Relaxed point defects in AlAsO3 (Pnma)

Each is one defect in a periodic cell, named by the atoms that it adds and removes. Nearby atoms may have rearranged, and its site needn't be the most stable one. Unless it was free, the lattice is the bulk crystal's, which may come from another functional.

O in place of one As atom (Al16As15O49, charge -1), loosely relaxed in r2SCAN:
80
Lattice="0 0 9.7808 -5.5484 -7.268 4.8904 5.5484 -7.268 4.8904" pbc="T T T"
Al -0.02 -3.623 2.442
O -0.221 -1.778 3.135
O -1.729 -4.064 3.207
O 1.049 -4.061 4.131
As -0.012 -5.451 4.806
Al -2.76 -7.274 4.897
Al -2.759 -3.631 4.895
Al 2.756 -3.625 4.896
As -0.017 -1.799 4.974
O -2.526 -5.452 5.555
O 2.964 -5.452 5.571
O -1.066 -7.707 5.659
O 4.461 -7.72 5.661
O -1.066 -3.197 5.659
O -3.842 -7.696 6.605
O 1.703 -7.725 6.572
O 1.704 -3.178 6.572
O 0.203 -5.452 6.653
As -2.782 -9.097 7.262
As 2.775 -9.127 7.256
Al 0.01 -7.279 7.345
Al 0.011 -3.625 7.346
As -2.763 -5.452 7.379
As 2.77 -5.452 7.418
O -0.198 -9.106 8.005
O -0.198 -1.797 8.006
O -1.808 -11.259 8.15
O -1.687 -6.83 8.107
O 3.849 -6.8 8.112
O -1.687 -4.074 8.108
O -4.463 -6.684 8.904
O 1.084 -6.836 9.02
O 1.083 -4.069 9.02
O 1.109 -11.31 9.076
O 2.58 -9.077 9.104
O -3.014 -9.023 9.113
As 0.022 -12.719 9.582
As 0.016 -5.453 9.711
As 0.027 -9.12 9.849
Al -2.735 -7.242 9.791
Al 2.827 -7.232 9.757
Al -2.734 -3.662 9.791
As 0.028 -1.782 9.849
O 4.472 -7.71 10.541
O -2.548 -5.452 10.464
O 3.013 -5.452 10.451
O -1.087 -10.452 10.553
O -1.051 -7.703 10.55
O -1.05 -3.201 10.552
O -3.86 -7.654 11.434
O 0.193 -12.72 11.501
O 1.705 -10.476 11.495
O 1.675 -7.724 11.469
O 1.676 -3.18 11.467
O 0.2 -5.452 11.557
As -2.774 -9.044 12.146
Al -0.04 -14.457 12.199
Al -0.041 -10.983 12.2
As 2.764 -9.077 12.152
Al -0.019 -7.28 12.225
Al 5.475 -7.197 12.156
As -2.867 -5.453 12.293
As 2.773 -5.452 12.306
O -0.222 -9.127 12.917
O -1.7 -11.372 13.004
O 3.74 -6.913 13.039
O -1.729 -6.841 12.987
O 1.085 -11.487 13.796
O 1.05 -6.843 13.912
O -2.969 -9.094 13.993
O 2.535 -9.149 14.003
O -4.44 -6.862 13.967
O 0.525 -12.72 14.386
Al -2.722 -10.939 14.648
Al 2.755 -7.28 14.676
As -0.018 -9.105 14.755
O -1.077 -10.462 15.432
O 1.689 -10.517 16.326
O 0.009 -12.72 16.868
Al -0.073 -10.974 17.048

O in place of one As atom (Al16As15O49, charge -3), loosely relaxed in r2SCAN:
80
Lattice="0 0 9.7808 -5.5484 -7.268 4.8904 5.5484 -7.268 4.8904" pbc="T T T"
Al 0.046 -3.605 2.432
O -0.158 -1.763 2.974
O -1.651 -4.088 3.198
O 0.989 -4.04 4.15
As 0.349 -1.435 4.74
Al 2.788 -7.249 4.882
As -0.303 -5.077 5.015
Al 2.682 -3.661 5.03
O -2.602 -5.498 5.518
O 2.917 -5.472 5.602
O -1.071 -7.679 5.668
O 4.433 -7.703 5.675
O -1.035 -3.492 5.719
O -3.793 -7.398 6.469
O 1.646 -7.767 6.585
O 1.644 -3.203 6.646
O 0.146 -5.428 6.779
As 2.787 -9.12 7.282
As -3.131 -5.833 7.26
As -2.363 -9.589 7.401
Al -0.092 -7.25 7.361
Al -0.086 -3.604 7.439
As 2.758 -5.464 7.483
O -0.336 -9 8.078
O -1.776 -6.872 8.12
O 3.819 -6.842 8.14
O -0.191 -1.768 8.089
O -1.693 -3.908 8.204
O -2.024 -11.214 8.252
O -4.45 -7.211 8.926
O 1.095 -6.829 9.024
O 1.055 -4.082 9.036
O 1.252 -11.293 9.08
O 2.651 -9.096 9.147
As 0.065 -12.569 9.266
O -2.872 -9.161 9.393
Al -2.699 -7.311 9.731
As -0.015 -5.476 9.659
Al -2.658 -3.678 9.695
Al 2.868 -7.286 9.82
Al 2.729 -3.663 9.794
Al 2.774 -10.886 9.914
As 0.008 -9.147 9.851
As 0.026 -1.748 9.933
O -2.521 -5.493 10.433
O 2.994 -5.504 10.489
O -1.038 -10.493 10.625
O -1.009 -7.689 10.557
O 4.561 -7.653 10.584
O -1.011 -3.162 10.599
O -3.895 -7.71 11.436
O 1.775 -7.69 11.436
O 1.715 -3.336 11.408
O 1.737 -10.424 11.485
O 0.192 -5.473 11.523
O 0.133 -12.687 11.682
As -2.8 -9.082 12.136
Al -0.008 -7.263 12.15
Al -0.025 -14.421 12.18
Al -0.046 -10.977 12.248
As 2.864 -9.167 12.181
Al 5.489 -7.276 12.198
As 2.602 -5.556 12.272
As -2.773 -5.441 12.274
O -0.216 -9.026 12.823
O -1.73 -6.821 12.962
O -1.762 -11.33 13.075
O 3.73 -6.848 13.064
O 1.116 -11.172 13.759
O -4.494 -6.852 13.828
O 1 -7.119 13.891
O -3.005 -9.079 13.978
O 2.593 -9.088 14.009
O 0.408 -12.204 14.536
As 0.221 -8.686 14.564
Al -2.804 -7.301 14.643
O -1.352 -10.455 15.678
Al 0.149 -11.32 16.019
O 1.788 -10.548 16.201
O -0.02 -12.708 17.035

O in place of one As atom (Al16As15O49, charge +2, atomic moments summing to 0.8 μB), loosely relaxed in r2SCAN:
80
Lattice="0 0 9.7808 -5.5484 -7.268 4.8904 5.5484 -7.268 4.8904" pbc="T T T"
Al 0.113 -3.65 2.551
O -0.182 -1.785 3.087
O -1.711 -4.041 3.193
O 1.035 -4.03 4.171
Al 2.754 -7.165 4.93
As -0.029 -5.432 4.863
As -0.041 -1.827 4.995
O -2.665 -5.548 5.621
O 3.023 -5.402 5.618
O -0.403 -8.025 5.655
O 4.443 -7.723 5.676
O -1.074 -3.222 5.735
O -3.731 -7.602 6.453
O 1.766 -3.17 6.56
O 1.913 -7.641 6.655
O 0.273 -5.434 6.672
As -2.603 -9.22 7.324
As 2.887 -9.067 7.259
Al 0.17 -7.35 7.296
As -2.876 -5.956 7.345
Al 0.162 -3.645 7.31
Al -0.075 -10.832 7.365
As 2.833 -5.451 7.468
O -1.584 -6.969 7.908
O -0.246 -1.908 8.028
O -1.762 -11.235 8.139
O -0.18 -9.085 8.087
O -2.307 -4.472 8.066
O 3.989 -6.76 8.167
O -4.021 -6.582 8.577
O 1.087 -11.314 9.012
O 1.079 -6.822 9.039
O 1.044 -4.081 9.017
O -2.961 -9.085 9.131
O 2.634 -9.03 9.086
As -0.019 -12.657 9.679
As -0.045 -5.469 9.669
Al -2.749 -10.892 9.824
Al 2.848 -7.214 9.769
Al 2.747 -10.846 9.856
As 0.028 -9.008 9.909
Al -2.85 -7.29 9.899
As -0.128 -1.928 9.882
O -1.329 -3.203 10.267
O 3.04 -5.449 10.447
O -2.615 -5.49 10.543
O -1.03 -10.437 10.584
O 4.422 -7.803 10.639
O -1.106 -7.641 10.57
O 1.674 -10.351 11.372
O 0.354 -12.683 11.517
O -3.901 -7.72 11.451
O 1.702 -7.64 11.499
O 0.166 -5.403 11.53
O 1.758 -3.202 11.476
Al 0.033 -14.482 12.204
Al -0.016 -10.9 12.195
As -2.719 -9.075 12.16
As 2.65 -9.036 12.213
Al 5.455 -7.352 12.26
Al -0.025 -7.21 12.294
As 2.706 -5.471 12.266
As -2.803 -5.408 12.352
O -0.211 -8.997 12.944
O -1.69 -11.321 13.005
O 3.772 -6.826 13.049
O -1.79 -6.82 13.057
O 0.895 -10.957 13.798
O -4.608 -6.848 13.848
O 1.09 -6.648 13.885
O -3.006 -9.094 13.989
O 2.157 -8.913 14.096
Al -2.989 -7.312 14.532
Al 2.569 -11.134 14.574
As 0.253 -9.462 14.624
Al -2.704 -10.925 14.656
O 0.212 -12.847 15.307
O -1.03 -10.461 15.459
O 1.416 -10.299 16.114
O 0.032 -12.737 16.641

O in place of one As atom (Al16As15O49, charge +4, atomic moments summing to 0.9 μB), loosely relaxed in r2SCAN:
80
Lattice="0 0 9.7808 -5.5484 -7.268 4.8904 5.5484 -7.268 4.8904" pbc="T T T"
Al 0.105 -3.637 2.497
O -0.215 -1.811 3.096
O -1.843 -4.079 3.209
O 1.013 -4.029 4.152
Al 2.773 -7.163 4.915
As -0.037 -5.426 4.851
As -0.054 -1.854 4.987
O 3.042 -5.38 5.606
O -0.432 -8.021 5.695
O 4.466 -7.708 5.668
O -2.664 -5.596 5.679
O -1.106 -3.239 5.7
O -3.749 -7.72 6.487
O 1.903 -7.605 6.64
O 1.766 -3.178 6.553
O 0.251 -5.425 6.66
As -2.657 -9.15 7.271
As 2.889 -8.993 7.273
Al 0.174 -7.297 7.307
Al 0.154 -3.644 7.306
Al -0.08 -0.116 7.333
Al -0.077 -10.85 7.357
As -2.845 -5.876 7.406
As 2.825 -5.443 7.449
O -1.594 -6.94 7.969
O -0.269 -1.922 8.023
O -1.725 -11.303 8.142
O -2.29 -4.381 8.087
O -0.156 -9.084 8.169
O 3.968 -6.785 8.153
O -4.011 -6.551 8.579
O 1.145 -11.419 8.914
O 1.058 -6.816 9.046
O 1.031 -4.092 9.023
O -2.969 -9.083 9.111
O 2.568 -9.014 9.088
As -0.01 -12.721 9.684
As -0.046 -5.452 9.683
Al -2.778 -10.89 9.782
Al 2.732 -10.836 9.811
Al 2.853 -7.2 9.766
As -0.019 -9.007 9.929
Al -2.859 -7.325 9.869
As -0.097 -1.917 9.877
O -1.264 -3.21 10.373
O 3.05 -5.445 10.45
O -0.966 -10.413 10.556
O 4.412 -7.823 10.626
O -1.05 -7.674 10.585
O -2.638 -5.468 10.591
O 1.585 -10.3 11.284
O -3.883 -7.722 11.437
O 0.376 -12.701 11.522
O 1.668 -7.679 11.464
O 1.77 -3.2 11.468
O 0.145 -5.406 11.551
Al 0.031 -14.488 12.215
Al -0.006 -10.935 12.225
As -2.722 -9.101 12.163
As 2.661 -9.026 12.196
Al 0.04 -7.194 12.345
As 2.746 -5.439 12.272
As -2.807 -5.442 12.351
O -1.683 -11.322 12.983
O -0.218 -8.966 12.986
O 3.8 -6.832 13.011
O -1.861 -6.799 13.061
O 0.91 -10.95 13.813
O -4.558 -6.844 13.829
O 1.097 -6.659 13.897
O -2.999 -9.115 13.981
O 2.229 -8.931 14.088
Al 2.59 -11.01 14.609
Al -2.983 -7.353 14.585
Al -2.693 -10.938 14.656
As 0.224 -9.463 14.655
O 0.139 -12.865 15.263
O -1.035 -10.466 15.468
O 1.4 -10.252 16.11
O 0.179 -12.745 16.6

O in place of one As atom (Al16As15O49, charge -2, atomic moments summing to 0.8 μB), loosely relaxed in r2SCAN:
80
Lattice="0 0 9.7808 -5.5484 -7.268 4.8904 5.5484 -7.268 4.8904" pbc="T T T"
Al 0.052 -3.585 2.457
O -0.184 -1.752 2.991
O -1.668 -4.084 3.222
O 0.975 -4.044 4.147
As 0.323 -1.414 4.747
As -0.32 -5.065 5.009
Al 2.673 -3.701 5.014
O -2.634 -5.507 5.473
O 2.932 -5.488 5.62
O -1.058 -7.668 5.664
O 4.464 -7.702 5.676
O -1.06 -3.475 5.726
O -3.772 -7.439 6.479
O 1.615 -7.774 6.589
O 1.689 -3.199 6.616
O 0.133 -5.391 6.786
As -3.187 -5.843 7.213
As 2.774 -9.091 7.274
Al -0.122 -7.227 7.356
Al 0.017 -3.605 7.426
As -2.312 -9.705 7.494
As 2.769 -5.445 7.486
O -0.426 -9.006 8.08
O 3.797 -6.852 8.113
O -1.79 -6.846 8.118
O -0.162 -1.789 8.06
O -1.731 -3.772 8.186
O -1.961 -11.196 8.34
O -4.478 -7.176 8.927
O 1.024 -6.811 8.964
O 1.065 -4.05 9.049
O 1.198 -11.276 9.058
O 2.61 -9.083 9.127
As 0.035 -12.588 9.228
O -2.886 -9.145 9.282
As -0.022 -5.452 9.645
Al -2.725 -7.272 9.705
Al 2.855 -7.295 9.769
Al -2.678 -3.682 9.802
Al 2.756 -3.659 9.804
Al 2.744 -10.887 9.866
As -0.02 -9.148 9.867
As 0.051 -1.744 9.937
O -2.531 -5.471 10.443
O 2.991 -5.501 10.403
O -1.033 -7.684 10.54
O 4.547 -7.674 10.566
O -0.985 -3.167 10.614
O -1.03 -10.459 10.65
O -3.873 -7.709 11.41
O 1.764 -7.443 11.369
O 1.762 -10.472 11.484
O 0.18 -5.42 11.506
O 1.764 -3.22 11.456
O 0.162 -12.702 11.708
As -2.759 -9.069 12.134
Al -0.03 -7.251 12.119
As 2.496 -5.866 12.133
Al -0.046 -14.431 12.188
Al 5.489 -7.299 12.185
Al -0.011 -10.981 12.26
As 3.056 -9.466 12.332
As -2.779 -5.45 12.298
O -0.173 -9.008 12.794
O -1.713 -6.821 12.949
O 3.733 -6.94 13.043
O -1.735 -11.311 13.079
O 1.141 -11.195 13.781
O -4.494 -6.878 13.816
O 1.035 -7.115 13.882
O -2.977 -9.081 13.97
O 2.632 -9.136 14.099
As 0.246 -8.669 14.547
O 0.364 -12.139 14.588
Al -2.796 -7.314 14.639
Al 2.822 -7.26 14.66
O -1.366 -10.415 15.759
Al 0.14 -11.298 16.1
O 1.775 -10.542 16.253
O -0.032 -12.73 17.051

Al in place of one O atom (Al17As16O47, charge +1), loosely relaxed in r2SCAN:
80
Lattice="0 0 9.7808 -5.5484 -7.268 4.8904 5.5484 -7.268 4.8904" pbc="T T T"
Al 0.025 -3.626 2.472
O -0.134 -1.786 2.921
O -1.692 -4.087 3.195
O 1.01 -4.078 4.152
As 0.405 -1.174 4.669
O -3.185 -5.469 5.033
As -0.295 -5.112 5.019
Al 2.755 -3.667 4.954
O 4.413 -7.765 5.58
O -1.068 -7.648 5.649
O 2.987 -5.486 5.593
O -1.094 -3.581 5.713
O -3.781 -7.704 6.526
O 1.711 -7.748 6.528
O 1.707 -3.186 6.569
O 0.257 -5.431 6.754
Al 5.238 -7.364 7.131
As 2.799 -9.17 7.236
As -2.745 -9.064 7.2
Al -0.024 -10.831 7.334
Al -0.032 -3.609 7.347
Al 0.089 -7.31 7.369
As -2.369 -5.606 7.409
As 2.699 -5.466 7.423
O -0.185 -9.099 7.984
O -0.254 -1.869 7.997
O 3.724 -6.902 8.144
O -1.785 -11.376 8.258
O -1.489 -6.98 8.267
O -1.67 -4.095 8.253
Al -4.385 -5.762 8.642
O 0.994 -11.162 8.838
O 1.118 -6.832 9.021
O 1.068 -4.055 9.044
O -2.973 -9.055 9.1
O 2.626 -9.137 9.123
As 0.525 -12.743 9.688
Al 2.761 -10.89 9.745
As 0.021 -5.455 9.729
Al 2.741 -7.379 9.786
Al -2.464 -7.31 9.82
Al 2.701 -3.554 9.788
As 0.003 -1.884 9.836
As 0.079 -9.218 9.862
O -2.627 -5.518 10.402
O 3.005 -5.484 10.458
O -1.065 -10.487 10.624
O -0.932 -7.746 10.629
O 4.487 -7.512 10.613
O -1.067 -3.219 10.56
O 1.681 -10.532 11.404
O 1.757 -7.764 11.419
O -3.843 -7.723 11.352
O 1.739 -3.212 11.461
O 0.258 -5.451 11.564
O 0.159 -12.873 12.059
As 2.771 -9.177 12.086
As -2.76 -9.094 12.119
Al 0.034 -7.259 12.193
Al -0.034 -10.904 12.323
Al 5.457 -7.334 12.253
As -2.807 -5.472 12.299
As 2.715 -5.446 12.503
O -0.19 -9.061 12.84
O -1.728 -6.829 12.943
O -1.738 -11.362 13.108
O 3.785 -6.807 13.085
O -4.55 -7.027 13.706
O 1.129 -11.284 13.821
O 2.584 -9.116 13.929
O 1.006 -7.111 13.876
O -2.954 -9.092 13.994
Al 2.769 -10.903 14.627
As 0.24 -8.713 14.58
Al -2.749 -7.314 14.601
Al 2.768 -7.278 14.646
As -0.706 -12.571 15.043
O -1.091 -10.817 15.526
O 1.727 -10.472 16.278
O 0.001 -12.717 16.659

Al in place of one O atom (Al17As16O47, charge +3), loosely relaxed in r2SCAN:
80
Lattice="0 0 9.7808 -5.5484 -7.268 4.8904 5.5484 -7.268 4.8904" pbc="T T T"
O -0.199 -1.875 2.993
O -1.752 -3.882 3.209
O 1.048 -3.78 4.074
As 0.288 -2.231 4.778
Al -2.841 -7.302 4.913
As -0.384 -5.734 5.012
Al -2.741 -3.634 4.958
O 2.9 -5.45 5.458
O -1.005 -7.422 5.622
O -2.528 -5.44 5.591
O 4.46 -7.727 5.656
O -0.981 -3.248 5.704
O 1.761 -7.405 6.504
O -3.823 -7.708 6.611
O 1.694 -3.132 6.566
O 0.12 -5.446 6.741
As -2.707 -9.091 7.191
Al 5.454 -7.283 7.247
As 2.5 -5.802 7.241
Al 0.039 -7.319 7.346
As 3.059 -9.46 7.411
Al -0.054 -3.617 7.36
As -2.849 -5.493 7.472
O -0.133 -9.106 7.955
O -1.662 -6.849 8.043
O -1.709 -11.354 8.116
O 3.835 -6.851 8.118
O -1.8 -4.099 8.132
O -0.291 -1.838 8.12
O 1.101 -11.329 9.025
O -2.852 -9.077 9.042
O 1.133 -6.825 8.962
O 1.022 -4.062 8.986
O 2.701 -9.132 9.191
Al -2.488 -7.299 9.609
As 0.004 -5.465 9.647
As -0.009 -12.682 9.706
Al -2.693 -10.93 9.745
As 0.137 -9.124 9.78
Al 2.906 -7.268 9.783
Al 2.655 -3.59 9.772
As -0.02 -1.862 9.918
Al -5.005 -6.831 10.126
O -2.633 -5.541 10.414
O 2.977 -5.417 10.436
O -1.028 -10.46 10.542
O -0.958 -7.702 10.496
O -1.131 -3.224 10.54
O 4.542 -7.559 10.679
O 1.764 -10.448 11.407
O 1.767 -7.685 11.372
O 1.767 -3.206 11.415
O 0.224 -12.713 11.531
O 0.209 -5.436 11.508
O -3.984 -7.684 11.57
Al 0.03 -10.83 12.086
As -2.8 -9.05 12.127
As 2.805 -9.039 12.063
Al -0.006 -7.224 12.089
As -2.948 -5.55 12.232
Al 0.068 -3.698 12.188
As 2.746 -5.408 12.305
Al 5.398 -7.298 12.445
O -0.092 -9.003 12.728
O -1.737 -6.812 12.971
O 3.732 -6.834 13.06
O -1.524 -11.271 13.174
O 0.988 -11.147 13.767
O 0.959 -7.036 13.841
O -2.971 -9.077 13.994
O 2.448 -9.063 13.996
O -4.498 -6.836 13.985
As -0.473 -12.013 14.449
As 0.442 -8.82 14.425
Al 2.726 -10.948 14.648
Al 2.812 -7.235 14.644
O -0.999 -10.685 15.527
O 1.745 -10.582 16.286
O 0.248 -12.839 16.591
Al 0.055 -10.98 17.102

Al in place of one O atom (Al17As16O47, charge +5), loosely relaxed in r2SCAN:
80
Lattice="0 0 9.7808 -5.5484 -7.268 4.8904 5.5484 -7.268 4.8904" pbc="T T T"
Al 0.04 -3.523 2.407
O 0.015 -1.537 2.931
O -1.667 -3.944 3.257
O 1.014 -3.857 4.013
Al -0.233 -0.462 4.383
Al -2.741 -3.607 4.953
As -0.384 -5.728 5.127
As 0.437 -2.619 5.14
O 4.471 -7.762 5.405
O 2.934 -5.526 5.505
O -2.497 -5.465 5.623
O -0.962 -7.487 5.699
O -0.999 -3.466 5.836
O 1.553 -3.305 6.366
O -3.756 -7.625 6.484
O 1.849 -7.563 6.66
Al 5.522 -7.285 6.774
O 0.149 -5.561 6.871
As 2.944 -9.16 7.347
As -2.733 -9.079 7.258
As 2.647 -5.833 7.282
Al 0.025 -10.795 7.388
Al -0.002 -7.299 7.536
As -2.847 -5.524 7.505
Al -0.053 -3.754 7.48
O -0.184 -1.835 7.902
O 4.168 -6.806 7.973
O -0.181 -9.06 8.069
O -1.739 -11.291 8.154
O -1.759 -6.855 8.197
O -1.81 -4.127 8.181
O 1.109 -11.274 9.032
O 1.074 -4.034 9.004
O -2.931 -9.095 9.112
O 1.071 -6.834 9.078
O 2.653 -9.066 9.17
As 0.043 -12.685 9.513
As 0.081 -1.865 9.7
Al -2.648 -10.948 9.765
Al -2.607 -7.314 9.833
As -0.044 -5.388 9.766
Al -2.773 -3.641 9.809
As 0.078 -9.103 9.924
Al 2.73 -3.643 9.887
Al 2.572 -7.272 10.039
O -4.352 -7.253 10.299
O -2.478 -5.413 10.525
O 2.882 -5.424 10.526
O -1.021 -3.171 10.506
O -1.051 -10.448 10.636
O -1.02 -7.717 10.632
O 4.263 -7.565 10.628
O 0.272 -12.733 11.354
O 1.745 -3.152 11.436
O 1.727 -10.496 11.48
O 1.645 -7.748 11.541
O 0.21 -5.388 11.565
As 2.797 -9.133 12.148
Al 5.41 -7.197 12.063
Al 0.081 -11.045 12.184
Al -0.026 -7.16 12.196
As -2.774 -5.341 12.316
As 2.706 -5.377 12.37
As -2.24 -9.372 12.484
O -0.307 -8.999 12.861
O 3.768 -6.785 12.945
O -1.743 -11.078 13.001
O -1.716 -6.758 13.042
O -4.448 -6.857 13.736
O 1.028 -11.29 13.905
O 0.975 -7.089 13.939
O 2.48 -9.105 13.977
O -2.743 -9.095 14.182
Al 2.837 -7.264 14.517
As 0.311 -8.772 14.62
Al -2.841 -7.277 14.644
As -0.238 -12.252 14.844
O -0.989 -10.7 15.498
O 1.765 -10.38 16.362
O 0.172 -12.589 16.576

Al in place of one O atom (Al17As16O47, charge -1), loosely relaxed in r2SCAN:
80
Lattice="0 0 9.7808 -5.5484 -7.268 4.8904 5.5484 -7.268 4.8904" pbc="T T T"
O -0.221 -1.792 3.102
O -1.689 -4.118 3.231
O 0.967 -3.83 3.896
Al 2.682 -3.619 4.544
As 0.384 -5.47 4.802
Al -2.682 -3.642 4.792
As 0.051 -1.927 4.976
O 2.285 -5.438 5.061
O 4.212 -7.752 5.482
O -2.465 -5.501 5.48
O -1.1 -7.764 5.597
O -1.048 -3.206 5.631
O 1.707 -7.718 6.47
O -3.765 -7.659 6.59
O 1.564 -3.187 6.591
O 0.1 -5.498 6.843
As -2.703 -9.059 7.186
As 2.842 -9.066 7.195
As -2.468 -5.55 7.295
As 3.085 -5.613 7.345
Al 0.148 -7.253 7.408
Al 0.046 -3.723 7.481
Al -5.379 -7.342 7.601
O -0.133 -9.075 7.927
O -1.703 -11.387 8
O -0.178 -1.841 8.01
O -1.681 -6.903 8.095
O -1.666 -4.131 8.126
O 3.86 -6.953 8.322
O 0.989 -11.046 8.949
O -3.042 -9.022 8.973
O 1.137 -6.846 8.997
O 1.039 -4.15 9.05
O 2.587 -9.094 9.104
O -4.389 -6.804 9.094
As 0.281 -9.459 9.64
As -0.03 -5.524 9.729
Al -2.67 -7.297 9.847
Al 2.784 -7.309 9.817
Al 2.66 -3.673 9.844
As 0.082 -1.432 9.788
Al -2.65 -3.662 9.897
O -1.379 -10.339 10.264
O 3.009 -5.477 10.477
O -1.08 -7.652 10.616
O 4.562 -7.666 10.598
O -2.557 -5.491 10.578
O -1.066 -3.274 10.619
As -0.373 -12.727 10.984
O 1.984 -10.477 11.331
O 1.759 -7.782 11.375
O -3.847 -7.724 11.439
O 1.732 -3.144 11.38
O 0.243 -5.476 11.521
Al -1.096 -10.419 11.98
As 2.945 -9.021 12.111
Al -0.056 -7.341 12.099
Al -0.028 -3.585 12.095
As -3.02 -9.092 12.174
As 2.74 -5.486 12.277
Al 1.124 -11.583 12.366
As -2.784 -5.468 12.379
O -0.246 -9.146 12.835
O 3.803 -6.833 12.942
O -1.748 -6.84 13.008
O -1.972 -11.327 13.209
O 0.964 -7.073 13.675
O 2.538 -9.174 13.879
O -4.589 -7.108 13.864
O -3.048 -9.099 14.007
O 1.263 -11.431 14.084
Al 2.63 -7.344 14.491
Al -2.805 -7.269 14.585
As -0.022 -12.763 14.667
As -0.011 -9.084 14.745
O -1.021 -10.51 15.423
O 1.777 -10.443 16.324
O 0.24 -12.729 16.452
Al 0.037 -10.947 17.091
Al -0.023 -14.498 17.157

Al in place of one O atom (Al17As16O47, charge -3), loosely relaxed in r2SCAN:
80
Lattice="0 0 9.7808 -5.5484 -7.268 4.8904 5.5484 -7.268 4.8904" pbc="T T T"
Al 0.06 -3.586 2.444
O -0.172 -1.773 3.133
O -1.586 -3.938 3.321
O 1 -3.901 4.031
As 0.145 -5.47 4.827
Al 2.663 -3.565 4.758
O -2.562 -5.459 4.923
Al -2.6 -3.594 4.912
Al -2.695 -7.322 4.962
O 2.577 -5.466 4.985
As 0.124 -1.743 4.99
O -1.007 -7.719 5.733
O -0.954 -3.171 5.71
O 4.27 -7.313 5.803
Al 4.045 -5.48 5.934
O -3.701 -7.763 6.507
O 1.71 -7.685 6.481
O 1.697 -3.195 6.515
O 0.221 -5.457 6.719
As 2.786 -9.027 7.168
Al 5.395 -7.401 7.28
Al 0.025 -7.262 7.315
Al 0.051 -3.66 7.349
As -2.428 -8.715 7.424
As 2.769 -5.497 7.804
O -0.011 -9.149 7.874
O -0.031 -1.77 7.908
O -1.697 -11.321 8.044
O -1.672 -3.761 8.143
O -1.701 -7.14 8.154
O 3.795 -6.945 8.4
O 1.16 -11.288 8.833
O 1.002 -7.205 8.923
O 1.008 -3.716 8.966
O 2.498 -9.119 9.112
O -2.879 -9.031 9.226
O -4.39 -6.873 9.238
As 0.408 -12.681 9.622
As 0.569 -8.82 9.652
Al -2.725 -7.247 9.83
Al -2.644 -3.659 9.819
As 0.36 -2.2 9.75
Al 2.852 -7.222 9.958
As -0.487 -5.663 10.035
Al 2.769 -3.635 9.951
O -2.319 -5.452 10.235
O 3.042 -5.436 10.547
O -1.367 -10.876 10.634
O 4.555 -7.742 10.635
O -0.977 -7.434 10.628
O -0.977 -3.299 10.643
O 1.616 -7.654 11.246
O 2.029 -10.362 11.27
O 1.606 -3.227 11.297
O -3.736 -7.708 11.493
O 0.014 -5.455 11.75
As 0.96 -12.56 11.876
As -2.807 -9.106 12.133
Al -0.513 -10.718 12.175
Al -5.531 -7.256 12.243
Al 0.088 -7.341 12.241
As 3.173 -9.447 12.283
As 2.792 -5.443 12.388
As -2.541 -5.472 12.752
O -0.151 -9.137 12.886
O 3.857 -6.839 12.96
O -1.586 -6.979 13.114
O -1.852 -11.224 13.3
O 1.016 -7.03 13.809
O -4.4 -6.853 13.773
O -2.992 -9.029 14.015
O 2.68 -9.142 14.128
O 1.219 -11.343 14.212
Al 2.712 -7.355 14.53
As 0.144 -12.704 14.602
As 0.12 -9.165 14.767
O -0.996 -10.428 15.5
O 1.84 -10.434 16.37
O 0.288 -12.727 16.464
Al 0.033 -10.923 17.089

Al in place of one O atom (Al17As16O47, charge +2, atomic moments summing to 0.7 μB), loosely relaxed in r2SCAN:
80
Lattice="0 0 9.7808 -5.5484 -7.268 4.8904 5.5484 -7.268 4.8904" pbc="T T T"
Al 0.026 -3.623 2.458
O -0.137 -1.767 2.95
O -1.684 -4.091 3.191
O 1.024 -4.071 4.143
As 0.397 -1.205 4.69
As -0.265 -5.112 4.982
Al 2.778 -3.671 4.953
O -3.135 -5.477 5.119
O 4.422 -7.77 5.566
O 2.993 -5.492 5.59
O -1.085 -7.629 5.652
O -1.094 -3.596 5.708
O -3.795 -7.707 6.523
O 1.699 -7.748 6.529
O 1.712 -3.2 6.566
O 0.182 -5.443 6.761
Al 5.24 -7.362 7.11
As 2.793 -9.158 7.229
As -2.755 -9.06 7.196
Al -0.006 -3.604 7.338
Al -0.021 -10.834 7.354
Al 0.074 -7.311 7.37
As -2.399 -5.542 7.447
As 2.699 -5.468 7.419
O -0.198 -9.094 8.003
O -0.243 -1.863 7.992
O 3.719 -6.9 8.13
O -1.553 -6.947 8.232
O -1.667 -4.086 8.236
O -1.77 -11.375 8.258
O 1.033 -11.204 8.841
O 1.104 -6.836 9.016
O 1.063 -4.058 9.044
O -2.962 -9.068 9.107
O 2.623 -9.135 9.109
As 0.55 -12.741 9.725
Al 2.77 -10.881 9.736
As 0.019 -5.458 9.724
Al -2.489 -7.355 9.849
Al 2.738 -7.382 9.774
Al 2.695 -3.56 9.792
As 0 -1.896 9.829
As 0.083 -9.206 9.874
O -2.699 -5.544 10.338
O 3.007 -5.498 10.452
O -1.049 -10.492 10.628
O -0.929 -7.742 10.61
O 4.506 -7.527 10.593
O -1.077 -3.228 10.554
O 1.692 -10.527 11.403
O 1.76 -7.759 11.411
O -3.831 -7.739 11.362
O 1.735 -3.209 11.459
O 0.263 -5.45 11.551
O 0.168 -12.881 12.097
As 2.775 -9.161 12.078
As -2.747 -9.118 12.126
Al 0.042 -7.255 12.184
Al -0.03 -10.898 12.319
Al 5.467 -7.326 12.258
As -2.792 -5.479 12.288
As 2.733 -5.444 12.503
O -0.185 -9.052 12.837
O -1.724 -6.831 12.928
O -1.741 -11.369 13.107
O 3.789 -6.811 13.076
Al 1.117 -13.024 13.601
O -4.519 -6.993 13.707
O 1.144 -11.276 13.805
O 2.579 -9.111 13.926
O 1.009 -7.113 13.872
O -2.956 -9.099 13.989
Al 2.749 -10.876 14.643
As 0.231 -8.698 14.579
Al -2.754 -7.327 14.59
Al 2.774 -7.281 14.642
As -0.728 -12.55 15.071
O -1.09 -10.809 15.531
O 1.724 -10.475 16.28
O 0.01 -12.719 16.664
